Relaxed crystal structures

Ge2SbTe2 (R3m), relaxed in r2SCAN+D4:
{"group": "R3m", "cell": {"a": 4.187, "c": 56.545}, "sites": [["Ge", "3a", 0, 0, 0], ["Te", "3a", 0, 0, 0.6916], ["Ge", "3a", 0, 0, 0.3983], ["Te", "3a", 0, 0, 0.0902], ["Ge", "3a", 0, 0, 0.7971], ["Te", "3a", 0, 0, 0.4889], ["Ge", "3a", 0, 0, 0.1959], ["Te", "3a", 0, 0, 0.8877], ["Sb", "3a", 0, 0, 0.6025], ["Sb", "3a", 0, 0, 0.2971]]}

SbAsTe3 (R3m), relaxed in r2SCAN+D4:
{"group": "R3m", "cell": {"a": 4.167, "c": 30.661}, "sites": [["Te", "3a", 0, 0, 0], ["Sb", "3a", 0, 0, 0.3994], ["Te", "3a", 0, 0, 0.7901], ["As", "3a", 0, 0, 0.6078], ["Te", "3a", 0, 0, 0.2249]]}

Ge2SbTe2 (Cm), relaxed in r2SCAN+D4:
{"group": "Cm", "cell": {"a": 14.431, "b": 4.181, "c": 11.222, "beta": 122.24}, "sites": [["Sb", "2a", 0, 0, 0.988], ["Ge", "2a", 0.8086, 0, 0.1916], ["Ge", "2a", 0.5978, 0, 0.3763], ["Ge", "2a", 0.407, 0, 0.5869], ["Ge", "2a", 0.2102, 0, 0.7875], ["Sb", "2a", 0.4009, 0, 0.0581], ["Te", "2a", 0.2145, 0, 0.2599], ["Te", "2a", 0.0086, 0, 0.4488], ["Te", "2a", 0.8085, 0, 0.6462], ["Te", "2a", 0.6123, 0, 0.8445]]}

Ge2SbTe2 (R-3m), relaxed in r2SCAN+D4:
{"group": "R-3m", "cell": {"a": 4.214, "c": 52.549}, "sites": [["Sb", "3a", 0, 0, 0], ["Te", "6c", 0, 0, 0.7022], ["Ge", "6c", 0, 0, 0.4053], ["Te", "6c", 0, 0, 0.1011], ["Ge", "6c", 0, 0, 0.8048], ["Sb", "3b", 0, 0, 0.5]]}

Ge2SbTe2 (R3m), relaxed in r2SCAN+D4:
{"group": "R3m", "cell": {"a": 4.2, "c": 112.135}, "sites": [["Ge", "3a", 0, 0, 0], ["Ge", "3a", 0, 0, 0.6992], ["Ge", "3a", 0, 0, 0.3987], ["Ge", "3a", 0, 0, 0.0982], ["Ge", "3a", 0, 0, 0.7977], ["Ge", "3a", 0, 0, 0.4972], ["Ge", "3a", 0, 0, 0.1967], ["Ge", "3a", 0, 0, 0.8962], ["Te", "3a", 0, 0, 0.3459], ["Te", "3a", 0, 0, 0.0452], ["Te", "3a", 0, 0, 0.7447], ["Te", "3a", 0, 0, 0.4442], ["Te", "3a", 0, 0, 0.1437], ["Te", "3a", 0, 0, 0.8432], ["Te", "3a", 0, 0, 0.5427], ["Te", "3a", 0, 0, 0.2422], ["Sb", "3a", 0, 0, 0.5995], ["Sb", "3a", 0, 0, 0.9467], ["Sb", "3a", 0, 0, 0.3014], ["Sb", "3a", 0, 0, 0.6487]]}
